Relaxed structures from a DFT study of these cases:
- an O vacancy with 2 N in place of 2 O beside it near the interface of amorphous Al2O3 on amorphous InGa3Zn2O8
- an O vacancy near the interface of amorphous Al2O3 on amorphous InGa3Zn2O8

They can include metastable forms and reference structures, such as a clean host or a free molecule. Learned potentials proposed many of the starting structures, and made any amorphous part.

A periodic cell (Al52Ga30In10N2O155Zn20, charge +4), relaxed in HSE06:
269
Lattice="11 0 0 0 11 0 0 0 25.3497" pbc="T T T"
O 7.884 9.467 0.236
Ga 8.332 4.005 0.319
O 0.32 9.99 0.256
In 2.531 3.966 0.495
Zn 7.589 0.407 0.643
Zn 3.689 0.722 0.712
O 5.573 7.261 0.665
Ga 9.613 9.159 0.92
Ga 5.539 5.293 0.971
Ga 3.493 7.416 0.958
O 5.914 3.252 1.22
O 3.697 5.537 1.159
O 9.015 5.521 1.158
In 0.032 6.269 1.249
O 1.559 7.793 1.17
O 8.991 2.877 1.628
O 3.068 2.344 1.681
Zn 10.924 2.948 1.675
O 3.346 10.137 1.725
O 0.423 1.082 1.761
Zn 1.496 9.744 1.866
O 6.31 0.402 2.132
O 9.034 10.611 2.117
O 0.844 4.517 2.278
O 9.889 7.847 2.299
Ga 6.056 2.121 2.621
O 6.021 5.551 2.786
Zn 8.341 6.424 2.783
O 3.973 7.851 2.759
O 7.279 8.02 3.034
Ga 10.341 0.426 3.109
Zn 8.68 3.629 3.339
Ga 5.652 7.32 3.336
Ga 2.85 2.012 3.438
Ga 3.899 9.873 3.439
In 7.311 10.032 3.361
O 0.408 9.873 3.559
O 0.955 6.754 3.84
O 4.665 2.567 3.858
Zn 4.789 4.599 3.882
Ga 10.736 8.126 3.911
O 7.254 2.424 4.002
Ga 1.288 4.849 4.034
O 2.926 0.358 4.13
Zn 2.813 7.154 4.242
O 9.971 1.834 4.271
O 8.714 5.228 4.322
O 5.478 9.755 4.356
O 1.758 2.963 4.522
O 3.115 5.229 4.664
O 8.557 10.654 4.928
O 3.013 8.9 5.016
Zn 1.657 10.311 5.066
Ga 8.298 1.48 5.245
O 5.228 7.193 5.159
Ga 5.49 2.443 5.551
O 5.897 4.257 5.625
O 9.985 7.994 5.553
Zn 10.704 2.909 5.765
O 0.504 4.697 5.752
Ga 4.709 8.831 5.921
O 6.655 1.202 6.239
In 7.793 4.925 6.191
In 2.448 3.829 6.426
Zn 4.835 5.827 6.408
Zn 10.614 6.279 6.436
O 8.767 2.85 6.512
In 8.916 9.43 6.581
O 0.568 10.314 6.607
O 4.032 2.407 6.711
O 4.531 10.391 6.969
O 6.933 9.046 7.174
O 0.951 2.458 7.328
O 1.109 7.06 7.402
Ga 6.303 10.765 7.396
O 9.089 5.792 7.494
Zn 1.54 0.617 7.571
O 3.582 5.042 7.713
O 4.178 7.956 7.728
Ga 0.745 8.786 7.654
O 6.236 5.93 7.761
O 8.618 0.128 7.971
Zn 2.746 6.705 8.236
Ga 4.37 1.822 8.409
In 7.914 2.108 8.416
O 9.993 8.849 8.372
Ga 3.791 9.695 8.582
O 3.046 0.642 8.807
O 6.013 1.052 8.765
In 6.083 7.736 8.82
O 1.991 9.339 8.843
Ga 0.272 2.654 9.035
Ga 5.374 4.735 8.989
O 7.031 3.855 9.058
Zn 8.671 4.975 9.158
O 0.112 0.794 9.511
O 9.582 3.145 9.474
O 4.355 3.211 9.627
O 5.342 9.552 9.633
Ga 9.495 10.795 9.612
Ga 9.43 7.787 9.746
O 1.394 3.864 9.833
O 7.701 7.303 10.042
O 4.957 6.122 10.195
Zn 1.713 10.904 10.187
Zn 6.236 0.069 10.535
O 8.179 0.864 10.484
O 9.906 6.144 10.487
Ga 2.885 3.19 10.705
O 1.988 6.713 10.798
O 9.788 9.336 10.838
In 0.557 5.22 11.335
O 2.634 9.708 11.313
O 2.374 1.575 11.412
In 9.238 2.446 11.498
Ga 3.694 6.141 11.466
Zn 8.127 6.22 11.667
O 8.117 4.209 11.942
O 3.128 4.473 12.042
Ga 1.988 8.207 11.953
O 5.292 0.37 12.189
O 0.047 3.369 12.235
Zn 3.481 10.986 12.426
O 10.307 0.967 12.596
Ga 9.815 9.023 12.641
Ga 1.065 1.535 12.745
O 3.524 7.437 12.815
O 8.342 7.859 12.967
O 0.46 8.161 13.019
Al 7.092 3.537 13.149
O 6.478 6.055 13.069
O 5.469 2.957 13.299
O 7.838 1.926 13.447
O 0.138 5.546 13.474
O 1.87 0.046 13.564
Ga 6.108 1.071 13.636
Zn 3.683 3.546 13.673
O 1.79 2.746 13.994
Al 0.324 3.854 14.024
N 6.618 5.251 13.968
O 9.62 10.048 14.11
Ga 9.344 1.002 14.249
Ga 7.209 8.603 14.212
O 6.83 10.384 14.323
Al 0.417 6.998 14.416
Al 3.629 7.492 14.591
O 10.164 2.647 14.873
O 4.084 5.765 15.023
O 5.76 7.639 15.016
O 1.988 6.858 15.139
O 3.229 9.228 15.113
Al 1.951 10.54 15.202
O 5.817 1.392 15.502
Al 5.713 5.806 15.64
O 10.272 7.627 15.61
O 3.515 3.451 15.703
Al 9.812 9.475 15.779
Al 1.925 2.658 15.895
N 0.887 4.251 15.889
Al 2.514 5.268 15.863
O 8.775 0.261 16.007
O 8.068 8.523 16.013
O 2.379 0.99 16.13
O 0.53 9.985 16.134
Al 6.748 10.952 16.063
O 8.984 5.142 16.227
Al 4.969 2.689 16.368
Al 10.086 3.701 16.36
O 5.984 4.154 16.419
Al 8.919 6.912 16.532
O 5.593 9.772 16.586
Al 3.964 9.329 16.712
Al 6.265 8.158 16.846
O 8.39 2.827 16.895
O 6.916 6.404 16.935
Al 7.577 4.36 17.139
O 4.326 7.664 17.168
Al 8.468 1.225 17.5
O 2.745 5.417 17.611
O 2.907 10.193 17.694
O 7.073 0.255 17.848
O 4.459 1.938 17.868
O 1.745 2.63 17.887
Al 1.131 9.716 17.862
Al 2.786 0.998 18.05
O 1.555 7.991 18.138
O 10.463 3.517 18.185
Al 3.045 7.044 18.224
Al 1.409 4.427 18.318
O 9.148 6.915 18.36
O 10.405 9.229 18.394
O 6.855 8.399 18.495
O 0.254 5.758 18.597
O 1.073 0.345 18.683
O 9.641 0.958 18.708
Al 0.166 1.935 18.738
O 7.872 4.856 18.798
Al 7.353 6.704 18.838
Al 10.947 7.507 18.89
Al 9.673 5.005 18.997
Al 6.545 10.126 19.255
Al 9.608 10.344 19.52
Al 4.968 1.793 19.551
O 4.916 9.452 19.733
O 3.414 0.898 19.878
O 3.624 6.878 19.851
O 6.092 6.343 20.017
O 2.031 4.366 20.095
O 8.068 9.988 20.192
O 6.132 0.693 20.25
O 5.958 3.107 20.255
O 0.638 2.027 20.411
O 2.049 9.702 20.523
Al 1.122 0.253 20.589
O 0.157 7.522 20.648
Al 5.135 7.87 20.633
O 9.823 4.891 20.714
Al 6.018 4.774 20.823
Al 3.741 10.241 20.806
Al 3.003 5.636 20.905
O 10.518 10.551 20.943
Al 1.487 3.187 21.328
Al 6.78 1.792 21.566
O 4.355 4.719 21.556
Al 0.102 5.935 21.611
Al 1.704 8.243 21.563
O 6.458 8.443 21.656
O 3.712 8.462 21.833
Al 7.682 9.616 21.897
O 8.402 2.526 21.98
O 1.857 6.434 21.95
O 7.236 5.02 22.122
Al 8.916 4.397 22.187
O 4.079 0.046 22.439
O 1.227 0.409 22.354
O 2.799 2.561 22.351
O 0.539 4.171 22.401
O 7.052 0.18 22.635
Al 10.709 10.316 22.711
Al 4.237 3.469 22.796
O 9.807 6.091 22.84
O 9.172 9.182 22.79
O 5.74 2.552 22.85
O 0.854 8.888 23.047
Al 2.667 0.915 23.099
O 5.053 6.522 23.335
Al 6.629 5.938 23.524
Al 4.308 8.062 23.451
Al 5.504 10.909 23.518
Al 8.878 1.913 23.593
Al 9.31 7.589 23.603
O 10.13 0.688 23.92
O 9.384 3.727 23.958
Al 0.16 4.088 24.095
O 7.659 7.228 24.119
O 5.486 9.254 24.134
O 4.169 3.567 24.525
O 2.976 8.121 24.6
O 2.249 0.649 24.742
O 7.634 2.027 24.843
Al 5.82 2.663 24.792
Al 1.155 8.463 24.787
O 5.235 0.946 24.902
O 6.721 4.708 24.855
O 1.022 5.281 25.002
O 10.366 7.79 25.005
O 0.646 2.71 25.086
Al 6.648 8.322 25.107
Al 0.55 0.851 25.265

A periodic cell (Al52Ga30In10N2O155Zn20, charge +3, net moment 1 μB), relaxed in HSE06:
269
Lattice="11 0 0 0 11 0 0 0 25.3497" pbc="T T T"
O 7.879 9.462 0.237
Ga 8.331 4.024 0.334
O 0.312 9.989 0.256
In 2.519 3.959 0.498
Zn 7.589 0.403 0.653
Zn 3.68 0.722 0.715
O 5.569 7.261 0.674
Ga 9.604 9.153 0.93
Ga 5.527 5.288 0.973
Ga 3.486 7.415 0.951
O 3.686 5.537 1.147
O 5.897 3.246 1.221
O 9.013 5.534 1.183
O 1.552 7.795 1.168
In 0.034 6.269 1.278
O 8.973 2.893 1.645
O 3.057 2.341 1.687
Zn 10.906 2.942 1.689
O 3.333 10.135 1.72
O 0.404 1.076 1.761
Zn 1.482 9.745 1.872
O 6.302 0.395 2.136
O 9.022 10.61 2.12
O 0.844 4.501 2.285
O 9.883 7.851 2.315
Ga 6.05 2.117 2.624
O 3.959 7.848 2.749
O 6.008 5.548 2.785
Zn 8.338 6.421 2.826
O 7.269 8.02 3.034
Ga 10.33 0.419 3.121
Ga 5.64 7.321 3.325
Ga 2.849 2.014 3.448
Zn 8.662 3.643 3.367
Ga 3.882 9.868 3.435
In 7.299 10.03 3.379
O 0.401 9.869 3.567
O 0.944 6.737 3.807
O 4.662 2.559 3.863
Zn 4.798 4.596 3.907
Ga 10.735 8.118 3.931
O 7.252 2.413 3.998
Ga 1.284 4.833 4.047
O 2.909 0.353 4.124
Zn 2.8 7.141 4.229
O 9.974 1.833 4.276
O 8.673 5.229 4.368
O 5.458 9.743 4.353
O 1.761 2.96 4.536
O 3.109 5.226 4.67
O 8.571 10.644 4.927
O 2.983 8.893 4.995
O 5.198 7.188 5.141
Zn 1.646 10.321 5.085
Ga 8.295 1.471 5.244
Ga 5.481 2.438 5.563
O 5.876 4.25 5.636
O 9.997 7.976 5.574
Zn 10.677 2.914 5.797
O 0.498 4.692 5.76
Ga 4.662 8.81 5.919
O 6.641 1.172 6.212
In 7.76 4.924 6.271
Zn 4.781 5.846 6.406
O 8.759 2.825 6.511
In 2.437 3.824 6.451
Zn 10.618 6.264 6.502
In 8.948 9.439 6.606
O 0.562 10.275 6.624
O 4.025 2.399 6.722
O 4.501 10.373 6.954
O 6.952 9.058 7.174
O 0.943 2.457 7.347
O 1.165 7.019 7.413
Ga 6.268 10.749 7.373
O 9.108 5.745 7.548
Zn 1.477 0.595 7.627
O 3.581 5.036 7.735
O 6.229 5.957 7.711
O 4.153 7.938 7.721
Ga 0.756 8.736 7.671
O 8.689 0.129 7.978
Ga 4.364 1.809 8.421
In 7.928 2.083 8.427
Zn 2.743 6.68 8.422
O 10.003 8.781 8.368
Ga 3.773 9.679 8.58
O 6.014 1.032 8.747
O 3.044 0.622 8.804
In 6.084 7.738 8.798
O 7.02 3.86 8.911
Ga 5.356 4.732 8.935
O 1.978 9.324 8.869
Ga 0.281 2.666 9.065
Zn 8.674 4.966 9.249
O 0.142 0.792 9.511
O 9.581 3.126 9.483
O 4.369 3.202 9.63
O 5.335 9.544 9.608
Ga 9.513 10.807 9.641
O 1.412 3.875 9.847
Ga 9.428 7.767 9.775
O 7.689 7.295 10.033
O 4.929 6.135 10.121
Zn 1.737 10.91 10.22
Zn 6.237 0.046 10.529
O 8.174 0.861 10.479
O 9.918 6.141 10.5
Ga 2.909 3.208 10.724
O 2.067 6.7 10.763
O 9.806 9.341 10.832
In 0.573 5.247 11.346
O 2.664 9.708 11.323
O 2.388 1.587 11.413
In 9.211 2.467 11.524
Ga 3.803 6.136 11.523
Zn 7.909 6.259 11.722
O 8.043 4.183 11.804
Ga 2.023 8.191 11.934
O 3.166 4.485 12.056
O 5.321 0.291 12.194
O 0.051 3.391 12.244
Zn 3.5 10.986 12.452
O 10.316 0.989 12.573
Ga 9.834 9.03 12.641
Ga 1.071 1.563 12.74
O 3.534 7.442 12.829
O 6.321 6 12.92
O 8.35 7.908 12.945
O 0.488 8.161 13.001
Al 7.038 3.624 13.109
O 5.458 2.877 13.215
O 7.858 1.981 13.438
O 0.205 5.559 13.486
O 1.869 0.067 13.557
Ga 6.139 1.089 13.605
Zn 3.739 3.556 13.683
O 1.813 2.763 13.993
Al 0.353 3.868 14.032
N 6.703 5.253 13.966
O 9.677 10.082 14.096
Ga 9.349 1.028 14.235
Ga 7.189 8.595 14.179
O 6.866 10.394 14.307
Al 0.454 7.02 14.421
Al 3.678 7.499 14.609
O 10.206 2.647 14.883
O 4.106 5.768 15.042
O 5.736 7.666 14.995
O 3.233 9.252 15.107
O 2.018 6.88 15.163
Al 1.945 10.548 15.191
O 5.844 1.394 15.492
Al 5.793 5.767 15.511
O 10.279 7.639 15.595
O 3.543 3.443 15.706
Al 9.81 9.486 15.756
Al 1.95 2.662 15.887
N 0.919 4.256 15.912
Al 2.55 5.281 15.87
O 8.791 0.267 15.997
O 8.071 8.535 15.988
Al 6.767 10.949 16.041
O 2.38 0.989 16.131
O 0.534 9.988 16.137
O 9.038 5.147 16.269
Al 5.003 2.687 16.364
Al 10.112 3.701 16.366
O 6.011 4.144 16.411
Al 8.912 6.921 16.508
O 5.599 9.784 16.576
Al 3.966 9.361 16.704
Al 6.24 8.147 16.817
O 8.423 2.831 16.898
O 6.936 6.411 16.897
Al 7.598 4.366 17.116
O 4.317 7.699 17.166
Al 8.483 1.225 17.488
O 2.754 5.426 17.623
O 2.913 10.203 17.71
O 7.092 0.25 17.837
O 4.474 1.933 17.863
O 1.758 2.626 17.896
Al 1.133 9.724 17.861
Al 2.792 1.007 18.049
O 1.554 8.002 18.146
O 10.488 3.526 18.197
Al 3.047 7.059 18.214
Al 1.398 4.433 18.289
O 9.144 6.93 18.354
O 10.409 9.24 18.404
O 6.838 8.396 18.472
O 0.254 5.772 18.597
O 1.076 0.348 18.695
O 9.645 0.966 18.713
Al 0.176 1.939 18.742
O 7.868 4.861 18.786
Al 7.346 6.704 18.805
Al 10.942 7.518 18.886
Al 9.669 5.023 18.979
Al 6.55 10.124 19.229
Al 4.98 1.794 19.543
Al 9.603 10.35 19.52
O 4.926 9.462 19.744
O 3.626 6.889 19.847
O 3.427 0.906 19.882
O 6.095 6.348 20.006
O 2.019 4.371 20.09
O 6.149 0.699 20.238
O 8.063 9.971 20.186
O 5.96 3.109 20.262
O 0.635 2.027 20.421
O 2.049 9.71 20.536
Al 1.112 0.254 20.595
O 0.154 7.531 20.648
Al 5.137 7.872 20.624
O 9.815 4.902 20.704
Al 6.021 4.781 20.813
Al 3.741 10.251 20.803
Al 3 5.639 20.888
O 10.506 10.556 20.951
Al 1.482 3.197 21.325
O 4.355 4.727 21.55
Al 6.779 1.794 21.564
Al 0.097 5.941 21.599
Al 1.702 8.244 21.563
O 6.452 8.427 21.671
O 3.71 8.458 21.834
O 1.854 6.432 21.943
Al 7.672 9.609 21.892
O 8.401 2.53 21.988
O 7.232 5.022 22.122
Al 8.916 4.404 22.181
O 4.072 0.049 22.442
O 1.219 0.408 22.362
O 2.793 2.569 22.352
O 0.522 4.17 22.402
O 7.042 0.175 22.629
Al 10.701 10.315 22.715
Al 4.236 3.475 22.792
O 9.804 6.095 22.837
O 9.163 9.181 22.793
O 5.737 2.553 22.853
O 0.845 8.884 23.049
Al 2.66 0.921 23.099
O 5.046 6.514 23.358
Al 4.305 8.058 23.449
Al 6.626 5.935 23.527
Al 5.498 10.906 23.518
Al 8.873 1.921 23.603
Al 9.306 7.59 23.606
O 10.122 0.691 23.925
O 9.374 3.736 23.97
Al 0.151 4.094 24.1
O 7.656 7.223 24.124
O 5.48 9.252 24.138
O 4.162 3.565 24.523
O 2.969 8.12 24.596
O 2.24 0.659 24.744
O 7.627 2.018 24.85
Al 5.814 2.657 24.794
Al 1.144 8.46 24.789
O 5.225 0.943 24.901
O 6.72 4.709 24.863
O 1.01 5.285 25.013
O 10.357 7.787 25.012
O 0.633 2.714 25.091
Al 6.643 8.318 25.11
Al 0.54 0.852 25.268

A periodic cell (Al52Ga30In10N2O155Zn20, charge +2), relaxed in HSE06:
269
Lattice="11 0 0 0 11 0 0 0 25.3497" pbc="T T T"
O 7.889 9.464 0.237
Ga 8.355 4.022 0.33
O 0.321 9.989 0.271
In 2.535 3.949 0.5
Zn 7.588 0.401 0.677
Zn 3.693 0.71 0.723
O 5.592 7.258 0.688
Ga 9.609 9.156 0.933
Ga 5.539 5.282 0.987
Ga 3.502 7.411 0.953
O 3.697 5.532 1.132
O 5.896 3.235 1.228
O 9.03 5.532 1.181
O 1.565 7.796 1.17
In 0.05 6.272 1.29
O 8.989 2.886 1.64
O 3.052 2.325 1.696
Zn 10.92 2.943 1.681
O 3.325 10.134 1.74
O 0.396 1.074 1.774
Zn 1.473 9.738 1.899
O 9.013 10.606 2.144
O 6.299 0.389 2.159
O 0.855 4.494 2.284
O 9.876 7.854 2.309
Ga 6.034 2.114 2.642
O 5.988 5.538 2.805
Zn 8.331 6.414 2.814
O 3.95 7.831 2.758
Ga 10.319 0.428 3.141
O 7.262 8.009 3.053
Zn 8.672 3.604 3.373
Ga 5.629 7.315 3.351
In 7.29 10.019 3.412
Ga 2.828 2.002 3.461
Ga 3.859 9.862 3.459
O 0.38 9.866 3.586
O 0.9 6.726 3.79
O 4.64 2.548 3.871
Zn 4.771 4.601 3.941
Ga 10.695 8.115 3.946
O 7.242 2.412 4.005
O 2.87 0.34 4.145
Ga 1.259 4.816 4.058
Zn 2.755 7.132 4.221
O 9.936 1.834 4.306
O 8.645 5.209 4.346
O 5.439 9.711 4.364
O 1.744 2.954 4.546
O 3.072 5.231 4.675
O 2.958 8.879 4.989
O 8.542 10.636 4.976
Zn 1.616 10.301 5.128
O 5.193 7.162 5.166
Ga 8.239 1.458 5.276
Ga 5.417 2.423 5.588
O 9.927 7.958 5.567
O 5.817 4.232 5.663
O 0.444 4.675 5.757
Zn 10.592 2.924 5.853
Ga 4.625 8.777 5.938
O 6.573 1.14 6.203
In 7.699 4.941 6.225
In 2.366 3.819 6.486
Zn 4.682 5.877 6.465
Zn 10.595 6.269 6.525
O 8.678 2.805 6.56
O 0.486 10.217 6.644
O 3.954 2.386 6.726
In 8.938 9.44 6.668
O 4.449 10.355 6.947
O 6.926 9.057 7.208
O 1.208 6.985 7.346
O 0.848 2.448 7.387
Ga 6.209 10.734 7.393
O 9.069 5.683 7.509
Zn 1.343 0.567 7.666
O 6.198 5.92 7.721
O 4.104 7.905 7.718
Ga 0.714 8.661 7.7
O 3.509 5.023 7.758
O 8.663 0.126 8.077
Ga 4.286 1.797 8.425
O 9.953 8.621 8.359
In 7.867 2.107 8.504
Zn 2.637 6.6 8.641
Ga 3.706 9.65 8.559
O 5.957 1.045 8.743
O 2.97 0.609 8.783
In 6.013 7.72 8.817
O 1.914 9.33 8.871
Ga 5.304 4.729 8.958
Ga 0.21 2.672 9.124
O 6.978 3.877 9.114
Zn 8.617 5.002 9.236
O 0.096 0.803 9.562
O 9.516 3.143 9.579
O 4.32 3.193 9.623
O 5.275 9.56 9.582
O 1.363 3.892 9.835
Ga 9.316 7.758 9.835
Ga 9.437 10.894 9.773
O 4.781 6.159 10.065
O 7.568 7.31 10.133
Zn 1.715 10.927 10.23
Zn 6.158 0.052 10.529
O 9.784 6.098 10.499
O 1.784 6.732 10.533
O 8.078 0.941 10.554
Ga 2.866 3.272 10.72
O 9.731 9.36 10.841
In 0.496 5.276 11.32
O 2.603 9.694 11.317
O 2.37 1.622 11.407
In 9.091 2.58 11.651
Ga 1.998 8.087 11.731
Ga 4.322 6.014 11.821
Zn 7.72 6.235 11.86
O 3.197 4.526 12.048
O 5.272 0.201 12.213
O 0.042 3.392 12.232
O 8.026 4.285 12.293
Zn 3.444 10.943 12.456
O 10.255 1.008 12.558
Ga 9.893 9.011 12.641
Ga 1.016 1.573 12.7
O 3.439 7.415 12.748
O 5.907 5.871 12.781
O 8.433 7.845 12.979
O 0.514 8.124 12.956
O 5.423 2.791 13.242
O 1.819 0.078 13.546
O 7.827 1.916 13.5
Al 6.98 3.569 13.51
O 0.147 5.545 13.472
Ga 6.123 1.008 13.592
Zn 3.668 3.399 13.583
O 1.803 2.739 13.971
Al 0.352 3.869 14.027
O 9.692 10.061 14.103
Ga 9.347 1.028 14.252
Ga 7.432 8.676 14.25
O 6.954 10.414 14.303
Al 0.368 7.003 14.393
Al 5.767 5.967 14.537
Al 3.367 7.531 14.51
O 10.223 2.661 14.87
O 4.069 5.908 14.912
O 6.037 7.656 14.933
N 6.774 4.525 15.116
O 3.216 9.246 15.083
O 1.9 6.845 15.19
Al 1.962 10.587 15.181
O 5.806 1.299 15.479
O 10.306 7.699 15.609
O 3.566 3.487 15.651
Al 2.604 5.258 15.838
Al 9.865 9.532 15.794
Al 1.98 2.669 15.873
N 0.969 4.24 15.893
O 8.839 0.325 16.006
O 2.485 1.011 16.092
O 8.186 8.668 16.082
Al 6.822 10.91 16.052
O 0.579 10.044 16.152
Al 4.969 2.603 16.296
Al 10.164 3.717 16.38
O 6.058 4.006 16.351
O 9.295 5.263 16.399
O 5.66 9.713 16.529
Al 8.979 7.009 16.619
Al 4.016 9.344 16.669
Al 6.252 8.03 16.813
O 8.486 2.938 16.875
Al 7.665 4.58 16.923
O 7.165 6.459 16.995
O 4.351 7.686 17.131
Al 8.49 1.327 17.472
O 2.795 5.416 17.593
O 2.97 10.213 17.672
O 7.117 0.287 17.825
O 4.503 1.951 17.853
O 1.812 2.613 17.872
Al 1.191 9.729 17.863
Al 2.841 1.012 18.045
O 10.58 3.538 18.208
Al 3.096 7.043 18.19
O 1.614 8.012 18.153
Al 1.429 4.432 18.273
O 10.475 9.264 18.406
O 9.233 6.992 18.479
O 6.832 8.399 18.49
O 0.326 5.786 18.634
O 1.129 0.351 18.693
O 9.674 0.993 18.681
Al 0.221 1.942 18.73
O 7.917 4.864 18.736
Al 7.419 6.706 18.827
Al 9.701 5.043 18.939
Al 0 7.531 18.919
Al 6.582 10.118 19.205
Al 5.03 1.798 19.526
Al 9.632 10.377 19.493
O 4.948 9.476 19.743
O 3.678 6.879 19.826
O 3.477 0.913 19.872
O 6.15 6.353 20.025
O 2.082 4.354 20.08
O 6.186 0.697 20.234
O 8.098 9.982 20.168
O 5.997 3.104 20.274
O 0.677 2.025 20.413
O 2.084 9.722 20.545
Al 1.138 0.257 20.594
Al 5.184 7.877 20.595
O 9.849 4.909 20.686
O 0.207 7.559 20.678
Al 6.071 4.781 20.802
Al 3.775 10.265 20.798
Al 3.047 5.634 20.872
O 10.526 10.572 20.939
Al 1.518 3.2 21.316
Al 6.806 1.795 21.559
O 4.402 4.729 21.552
Al 0.129 5.943 21.581
Al 1.75 8.243 21.573
O 6.475 8.444 21.671
O 3.736 8.444 21.831
O 1.896 6.416 21.931
Al 7.705 9.617 21.872
O 8.43 2.524 21.987
O 7.268 5.012 22.131
Al 8.957 4.4 22.161
O 4.095 0.047 22.448
O 1.239 0.413 22.363
O 2.822 2.567 22.352
O 0.546 4.16 22.397
O 7.07 0.175 22.63
Al 10.725 10.315 22.704
Al 4.267 3.473 22.787
O 9.842 6.093 22.832
O 9.191 9.18 22.782
O 5.764 2.543 22.861
Al 2.68 0.921 23.103
O 0.879 8.893 23.056
O 5.078 6.509 23.384
Al 4.328 8.05 23.446
Al 6.656 5.922 23.532
Al 5.525 10.9 23.518
Al 8.889 1.915 23.605
Al 9.333 7.587 23.598
O 10.141 0.686 23.926
O 9.395 3.731 23.969
Al 0.172 4.092 24.095
O 7.684 7.217 24.125
O 5.498 9.246 24.14
O 4.179 3.552 24.522
O 2.99 8.116 24.599
O 2.254 0.652 24.747
Al 5.83 2.647 24.8
Al 1.162 8.464 24.796
O 5.243 0.93 24.91
O 7.644 2.01 24.856
O 6.738 4.702 24.877
O 1.023 5.278 25.02
O 10.376 7.791 25.01
O 0.651 2.708 25.09
Al 6.661 8.308 25.108
Al 0.552 0.846 25.274
